Relaxed structures from a DFT study of Be on In's site at the In core of the 90° Shockley partial in InP (F-43m)

They can include metastable forms and reference structures, such as a clean host or a free molecule. Learned potentials proposed many of the starting structures, and made any amorphous part.

The defect in the dipole's cell (BeIn287P288, charge -1), relaxed in r2SCAN:
576
Lattice="20.4103 -20.5032 0.021 22.9027 20.5032 -0.0398 0 0 16.707" pbc="T T T"
P 11.418 -10.658 0.022
P 21.138 -7.256 0
P 28.305 -7.269 0
In 23.549 -6.395 -0.002
In 30.708 -6.445 0.023
In 8.956 -6.346 0.016
P 30.783 -3.874 0.008
P 37.691 -3.935 -0.002
P 8.861 -3.791 0.016
In 3.963 -2.971 0.006
In 18.93 -2.972 -0.005
In 1.108 0.432 0.002
In 8.193 0.418 0.041
P 36.878 2.94 -0.008
P 7.995 2.994 -0.007
P 22.062 2.995 -0.012
In 17.263 3.886 0.026
In 24.477 3.869 -0.016
P 17.433 6.435 0.011
P 24.598 6.424 -0.008
P 31.883 6.366 0.037
In 12.7 7.16 0.045
In 19.812 7.276 -0.003
In 27.016 7.271 -0.002
In 34.307 7.261 -0.008
P 12.66 9.727 0.003
P 19.837 9.83 0.003
P 27.055 9.833 -0.007
In 15.035 10.604 0.038
In 22.229 10.693 -0.01
In 29.473 10.696 0.006
P 22.181 13.252 -0.016
P 29.445 13.259 -0.015
In 17.387 14.016 -0.003
In 24.584 14.109 -0.022
In 19.635 17.493 -0.032
P 3.531 -0.434 0.066
In 31.864 3.786 0.111
P 15.004 13.16 0.088
In 14.55 0.683 0.215
P 14.859 3.228 0.221
In 33.184 -3.093 0.287
P 33.931 -0.618 0.9
In 12.071 0.693 1.482
P 36.004 -0.63 1.742
P 12.759 -3.701 1.931
In 12.675 -6.276 2.03
P 30.053 -0.5 2.004
In 25.387 0.45 1.988
In 40.845 0.452 2.038
P 11.733 3.19 2.003
In 6.777 3.894 2.035
Be 13.799 3.949 2.041
In 9.082 7.268 2.031
In 23.219 17.511 2.048
P 22.837 20.06 2.046
P 17.626 -17.501 2.088
In 20.041 -16.642 2.093
P 19.914 -14.087 2.092
P 27.09 -14.06 2.066
In 15.031 -13.256 2.097
In 22.325 -13.237 2.09
P 15.037 -10.676 2.092
P 22.287 -10.679 2.087
P 29.453 -10.687 2.076
In 31.871 -9.923 2.087
In 17.465 -9.81 2.093
In 24.69 -9.821 2.087
In 10.216 -9.749 2.115
P 31.847 -7.378 2.091
P 24.722 -7.264 2.085
P 10.234 -7.164 2.102
P 17.517 -7.244 2.097
In 19.946 -6.395 2.091
In 27.124 -6.424 2.084
P 27.229 -3.863 2.074
P 5.221 -3.81 2.106
P 20.101 -3.836 2.094
In 36.512 -3.145 2.1
In 22.525 -2.961 2.077
In 29.626 -3.044 2.092
In 7.646 -2.904 2.14
In 15.281 -2.887 2.06
P 15.902 -0.409 2.116
P 22.949 -0.422 2.055
In 4.786 0.435 2.132
In 18.276 0.439 2.106
P 4.405 2.982 2.071
P 18.491 2.991 2.079
P 25.704 2.998 2.06
In 35.544 3.727 2.079
In 28.158 3.828 2.071
In 20.875 3.856 2.079
P 13.843 6.167 2.08
P 35.508 6.325 2.068
P 21.001 6.413 2.083
P 28.243 6.397 2.08
In 16.157 7.186 2.087
In 30.675 7.247 2.13
In 23.397 7.281 2.082
P 16.225 9.753 2.113
P 23.435 9.842 2.08
P 30.707 9.829 2.095
In 18.608 10.631 2.091
In 25.844 10.702 2.08
P 18.576 13.193 2.093
P 25.811 13.264 2.07
In 20.959 14.076 2.075
In 28.228 14.135 2.076
P 20.832 16.637 2.057
In 34.225 -6.551 2.22
P 33.033 2.887 2.249
P 7.235 -0.37 2.255
P 34.166 -4.009 2.407
In 32.353 0.416 2.65
P 12.323 -0.389 3.849
P 14.783 3.1 3.888
In 28.832 0.428 4.037
In 37.083 0.429 3.991
In 10.363 3.918 4.027
In 11.65 -2.849 4.085
P 26.448 -0.436 4.128
P 39.561 -0.435 4.056
In 1.133 0.438 4.15
In 14.699 0.535 4.15
P 36.849 2.974 4.148
P 7.941 3.113 4.12
In 17.205 3.825 4.119
In 39.29 3.845 4.13
P 10.271 6.468 4.115
In 12.697 7.206 4.088
P 24.435 16.652 4.141
In 19.634 17.526 4.132
P 21.234 -17.513 4.18
In 23.64 -16.657 4.183
P 16.277 -14.097 4.179
P 23.511 -14.103 4.178
In 25.911 -13.253 4.17
In 18.699 -13.238 4.178
P 11.422 -10.67 4.194
P 18.677 -10.677 4.177
P 25.857 -10.699 4.173
In 28.258 -9.879 4.166
In 13.835 -9.753 4.172
In 21.093 -9.825 4.175
P 21.141 -7.266 4.174
P 28.25 -7.334 4.173
P 13.862 -7.17 4.151
In 30.666 -6.606 4.185
In 23.547 -6.399 4.171
In 16.312 -6.344 4.181
In 9.033 -6.221 4.193
P 30.644 -4.078 4.165
P 37.701 -3.909 4.202
P 16.433 -3.783 4.186
P 23.688 -3.842 4.165
P 9.069 -3.618 4.197
In 3.937 -2.984 4.184
In 18.901 -2.952 4.176
In 26.093 -2.984 4.16
P 3.536 -0.442 4.175
P 19.364 -0.425 4.233
In 21.789 0.442 4.175
P 22.076 2.993 4.16
P 29.355 2.95 4.182
In 24.492 3.86 4.153
P 17.398 6.385 4.167
P 24.614 6.423 4.162
P 31.88 6.357 4.242
In 19.783 7.243 4.166
In 34.31 7.246 4.163
In 27.031 7.285 4.165
P 12.652 9.767 4.156
P 19.822 9.802 4.174
P 27.08 9.854 4.163
In 15.044 10.592 4.2
In 22.214 10.676 4.167
In 29.501 10.741 4.174
P 22.171 13.235 4.162
P 29.511 13.322 4.158
In 17.389 14.034 4.185
In 24.573 14.097 4.156
In 31.848 3.777 4.331
P 15.025 13.138 4.261
In 8.372 0.587 4.382
In 32.928 -3.131 4.486
P 32.255 -0.638 5.126
In 10.856 0.598 5.658
P 30.176 -0.634 5.948
P 36.121 -0.502 6.136
In 40.818 0.437 6.146
In 13.836 3.85 6.124
In 29.587 -3.131 6.237
In 25.359 0.464 6.245
P 4.411 2.991 6.249
P 11.436 3.045 6.163
P 18.433 2.995 6.215
In 20.847 3.841 6.23
In 6.801 3.883 6.232
In 28.124 3.858 6.244
P 13.831 6.41 6.225
In 9.084 7.264 6.206
In 23.392 7.267 6.248
P 25.801 13.246 6.242
In 20.968 14.094 6.247
In 28.216 14.113 6.239
P 20.832 16.655 6.224
In 23.22 17.527 6.226
P 22.847 20.078 6.194
P 17.603 -17.511 6.261
In 20.024 -16.655 6.266
P 19.904 -14.096 6.27
P 27.093 -14.069 6.269
In 15.073 -13.212 6.268
In 22.317 -13.247 6.267
P 22.279 -10.687 6.267
P 29.455 -10.688 6.256
P 15.053 -10.646 6.256
In 31.87 -9.915 6.265
In 10.218 -9.754 6.28
In 17.481 -9.8 6.264
In 24.681 -9.829 6.258
P 31.85 -7.364 6.292
P 24.708 -7.274 6.262
P 10.234 -7.168 6.277
P 17.529 -7.24 6.256
In 27.112 -6.452 6.263
In 19.956 -6.394 6.261
In 12.674 -6.278 6.262
P 27.193 -3.896 6.26
P 5.202 -3.838 6.263
P 20.107 -3.84 6.254
P 12.742 -3.696 6.266
In 36.505 -3.052 6.274
In 22.53 -2.97 6.256
In 7.615 -2.91 6.262
In 15.242 -2.86 6.28
P 6.992 -0.425 6.317
P 22.955 -0.432 6.261
In 4.627 0.431 6.296
In 18.104 0.451 6.296
P 25.684 3.009 6.252
In 35.637 3.85 6.278
P 20.991 6.402 6.252
P 28.232 6.418 6.261
P 35.557 6.411 6.254
In 16.222 7.233 6.257
In 30.662 7.273 6.306
P 16.239 9.788 6.292
P 23.43 9.829 6.252
P 30.702 9.847 6.269
In 18.627 10.642 6.262
In 25.84 10.686 6.25
P 18.591 13.198 6.264
In 34.236 -6.542 6.362
P 15.634 -0.32 6.373
P 33.217 2.943 6.431
P 34.19 -3.994 6.483
In 33.842 0.465 6.821
P 10.576 -0.427 8.036
In 29.129 0.434 8.192
In 37.358 0.407 8.169
In 25.906 -13.206 8.341
P 25.878 -10.654 8.347
In 28.286 -9.827 8.34
P 13.895 -7.214 8.327
In 16.332 -6.365 8.344
P 16.475 -3.809 8.331
P 23.697 -3.833 8.349
In 18.925 -2.969 8.345
In 26.104 -2.959 8.342
In 11.272 -2.89 8.26
P 19.354 -0.437 8.334
P 26.644 -0.429 8.259
P 39.744 -0.449 8.28
In 21.758 0.45 8.323
P 36.879 2.941 8.346
P 7.944 2.987 8.322
P 22.047 2.999 8.329
P 29.387 2.978 8.312
P 14.978 3.128 8.296
In 10.31 3.894 8.265
In 17.358 3.898 8.335
In 24.467 3.868 8.334
In 39.295 3.86 8.325
P 10.258 6.441 8.299
P 24.594 6.423 8.344
In 12.664 7.236 8.314
In 19.824 7.281 8.344
In 34.307 7.261 8.346
P 12.65 9.782 8.336
P 27.052 9.831 8.346
In 22.233 10.695 8.341
P 22.183 13.254 8.337
P 29.44 13.254 8.338
In 17.389 14.022 8.347
In 24.586 14.11 8.331
P 24.454 16.667 8.314
In 19.637 17.496 8.321
P 21.23 -17.513 8.354
In 23.635 -16.655 8.353
P 16.281 -14.083 8.361
P 23.517 -14.096 8.355
In 18.704 -13.228 8.361
P 11.418 -10.658 8.375
P 18.675 -10.665 8.358
In 13.844 -9.784 8.351
In 21.094 -9.817 8.356
P 21.139 -7.256 8.356
P 28.306 -7.269 8.352
In 8.952 -6.355 8.368
In 23.55 -6.395 8.353
In 30.71 -6.45 8.369
P 30.785 -3.877 8.359
P 37.692 -3.93 8.351
P 8.852 -3.803 8.367
In 3.964 -2.97 8.359
P 3.533 -0.433 8.42
In 1.109 0.434 8.355
In 8.188 0.414 8.39
P 17.437 6.444 8.352
P 31.883 6.365 8.391
In 27.014 7.269 8.351
P 19.84 9.834 8.354
In 15.042 10.617 8.38
In 29.471 10.692 8.36
P 15.006 13.17 8.439
In 14.545 0.618 8.533
In 31.863 3.785 8.466
In 33.185 -3.094 8.639
P 33.931 -0.618 9.253
In 12.063 0.603 9.821
P 36.004 -0.627 10.095
P 12.754 -3.705 10.284
In 25.383 0.45 10.341
P 17.632 -17.499 10.442
In 20.048 -16.641 10.447
P 19.917 -14.087 10.445
P 27.087 -14.059 10.419
In 22.328 -13.239 10.444
P 15.036 -10.673 10.446
P 22.29 -10.68 10.44
P 29.451 -10.682 10.429
In 31.865 -9.911 10.441
In 17.463 -9.804 10.446
In 24.693 -9.823 10.44
P 31.847 -7.369 10.446
P 24.725 -7.266 10.438
P 17.513 -7.235 10.449
In 19.943 -6.391 10.444
In 27.127 -6.426 10.437
In 12.674 -6.281 10.384
P 27.231 -3.865 10.428
P 20.095 -3.83 10.446
In 29.63 -3.05 10.446
In 22.521 -2.958 10.43
In 15.28 -2.902 10.41
P 30.054 -0.504 10.358
P 22.943 -0.417 10.407
In 40.847 0.454 10.392
P 4.4 2.982 10.424
P 11.428 3.044 10.366
P 18.491 2.992 10.431
P 25.693 2.999 10.413
In 35.545 3.728 10.432
In 28.151 3.827 10.424
In 6.769 3.897 10.386
In 13.792 3.943 10.4
In 20.882 3.857 10.433
P 35.509 6.326 10.421
P 21.001 6.415 10.436
P 28.24 6.396 10.433
P 13.84 6.478 10.434
In 9.074 7.277 10.381
In 16.245 7.258 10.444
In 23.398 7.283 10.435
P 23.435 9.843 10.434
P 30.706 9.828 10.448
In 18.633 10.66 10.445
In 25.845 10.703 10.433
P 18.585 13.216 10.446
P 25.812 13.265 10.424
In 20.969 14.088 10.428
In 28.228 14.136 10.43
P 20.837 16.646 10.41
In 23.224 17.517 10.402
P 22.84 20.064 10.4
In 15.032 -13.254 10.451
In 10.215 -9.752 10.469
P 10.232 -7.167 10.456
P 5.222 -3.808 10.46
In 36.513 -3.142 10.454
In 7.648 -2.904 10.495
P 15.9 -0.417 10.465
In 4.788 0.436 10.486
In 18.276 0.436 10.457
In 30.673 7.246 10.484
P 16.245 9.807 10.467
In 34.227 -6.547 10.574
P 7.24 -0.367 10.611
P 33.033 2.886 10.603
P 34.167 -4.005 10.761
In 32.354 0.416 11.003
P 12.324 -0.404 12.217
In 37.083 0.43 12.345
In 11.65 -2.865 12.446
P 39.562 -0.433 12.409
In 28.832 0.427 12.388
P 21.241 -17.51 12.537
In 23.649 -16.657 12.545
P 16.278 -14.096 12.532
P 23.513 -14.103 12.533
In 25.913 -13.254 12.529
In 18.7 -13.236 12.531
P 11.422 -10.669 12.548
P 18.677 -10.675 12.528
P 25.86 -10.7 12.528
In 28.26 -9.877 12.525
In 13.835 -9.751 12.526
In 21.094 -9.824 12.527
P 21.141 -7.265 12.525
P 28.252 -7.333 12.528
P 13.861 -7.167 12.507
In 30.669 -6.611 12.548
In 23.547 -6.399 12.522
In 16.31 -6.338 12.538
In 9.032 -6.223 12.547
P 30.646 -4.082 12.521
P 16.426 -3.774 12.549
P 23.687 -3.842 12.516
In 3.94 -2.981 12.539
In 26.093 -2.984 12.512
In 18.897 -2.949 12.531
P 3.539 -0.439 12.53
P 26.446 -0.436 12.479
In 1.136 0.44 12.505
In 21.788 0.446 12.528
P 29.353 2.949 12.533
P 14.904 2.996 12.511
P 22.062 2.998 12.527
P 36.851 2.975 12.501
P 7.888 3.109 12.498
In 17.297 3.831 12.521
In 39.292 3.846 12.482
In 10.283 3.942 12.473
In 24.483 3.86 12.51
P 17.405 6.392 12.534
P 24.611 6.423 12.517
P 10.26 6.484 12.473
In 19.796 7.249 12.526
In 34.309 7.246 12.516
In 12.663 7.276 12.533
In 27.029 7.284 12.518
P 12.644 9.819 12.53
P 19.827 9.808 12.529
P 27.079 9.854 12.517
In 22.219 10.679 12.523
In 29.5 10.741 12.528
P 22.174 13.238 12.516
P 29.51 13.322 12.512
In 17.392 14.041 12.541
In 24.576 14.099 12.51
P 24.438 16.655 12.495
In 19.636 17.529 12.486
P 37.702 -3.903 12.556
P 9.068 -3.62 12.554
P 19.36 -0.42 12.588
In 14.721 0.427 12.552
P 31.879 6.357 12.595
In 15.051 10.605 12.566
P 15.027 13.149 12.617
In 8.377 0.591 12.74
In 31.846 3.777 12.684
In 32.929 -3.131 12.841
P 32.255 -0.638 13.48
In 10.858 0.606 14.026
P 30.176 -0.634 14.301
P 36.12 -0.502 14.489
In 40.818 0.438 14.5
P 11.442 3.05 14.536
P 22.847 20.078 14.546
P 17.603 -17.511 14.614
In 20.024 -16.654 14.62
P 19.904 -14.096 14.622
P 27.092 -14.067 14.631
In 15.073 -13.212 14.621
In 22.317 -13.247 14.622
P 22.279 -10.687 14.619
P 29.455 -10.685 14.616
P 15.053 -10.645 14.609
In 10.218 -9.753 14.635
In 17.481 -9.799 14.616
In 24.681 -9.829 14.612
P 24.708 -7.273 14.614
P 10.234 -7.167 14.632
P 17.529 -7.24 14.609
In 27.112 -6.452 14.618
In 19.955 -6.394 14.613
In 12.673 -6.275 14.621
P 27.192 -3.896 14.613
P 5.204 -3.836 14.618
P 20.107 -3.84 14.606
P 12.742 -3.692 14.632
In 29.587 -3.131 14.591
In 36.504 -3.052 14.629
In 22.529 -2.97 14.608
In 7.617 -2.907 14.621
P 22.955 -0.432 14.612
In 25.359 0.464 14.597
P 4.412 2.992 14.62
P 18.435 2.994 14.639
P 25.684 3.009 14.604
In 20.847 3.843 14.616
In 35.637 3.85 14.631
In 6.801 3.886 14.634
In 28.124 3.858 14.595
P 13.834 6.406 14.602
P 20.992 6.403 14.613
P 28.232 6.419 14.614
P 35.557 6.411 14.607
In 16.224 7.234 14.634
In 9.082 7.269 14.584
In 23.393 7.267 14.605
P 23.431 9.829 14.609
P 30.703 9.848 14.623
In 18.628 10.643 14.619
In 25.841 10.687 14.605
P 18.592 13.198 14.619
P 25.803 13.248 14.597
In 20.969 14.094 14.601
In 28.217 14.114 14.594
P 20.832 16.656 14.578
In 23.22 17.527 14.58
In 31.871 -9.916 14.664
P 31.85 -7.365 14.66
In 34.236 -6.542 14.723
In 15.246 -2.868 14.665
P 6.997 -0.422 14.674
In 4.629 0.432 14.653
In 18.115 0.448 14.662
In 13.847 3.842 14.682
In 30.662 7.274 14.659
P 16.24 9.789 14.651
P 34.19 -3.994 14.839
P 15.652 -0.33 14.788
P 33.217 2.943 14.783
In 33.842 0.465 15.175
P 10.592 -0.392 16.415
In 29.129 0.436 16.544
In 37.357 0.406 16.522
In 11.28 -2.859 16.628
P 39.743 -0.452 16.633
P 26.644 -0.429 16.611
P 21.225 -17.515 16.71
In 23.628 -16.655 16.715
P 16.28 -14.084 16.714
P 23.515 -14.095 16.71
In 18.703 -13.229 16.713
In 25.904 -13.203 16.702
P 18.675 -10.667 16.71
P 25.875 -10.652 16.702
In 13.844 -9.784 16.705
In 21.093 -9.817 16.708
In 28.284 -9.827 16.701
P 13.896 -7.216 16.682
In 16.335 -6.372 16.703
P 16.483 -3.82 16.701
P 23.697 -3.833 16.7
In 26.103 -2.958 16.694
P 19.364 -0.443 16.696
In 21.765 0.447 16.681
P 29.389 2.979 16.663
In 10.382 3.886 16.694
In 39.293 3.859 16.677
P 10.266 6.438 16.656
P 24.453 16.666 16.668
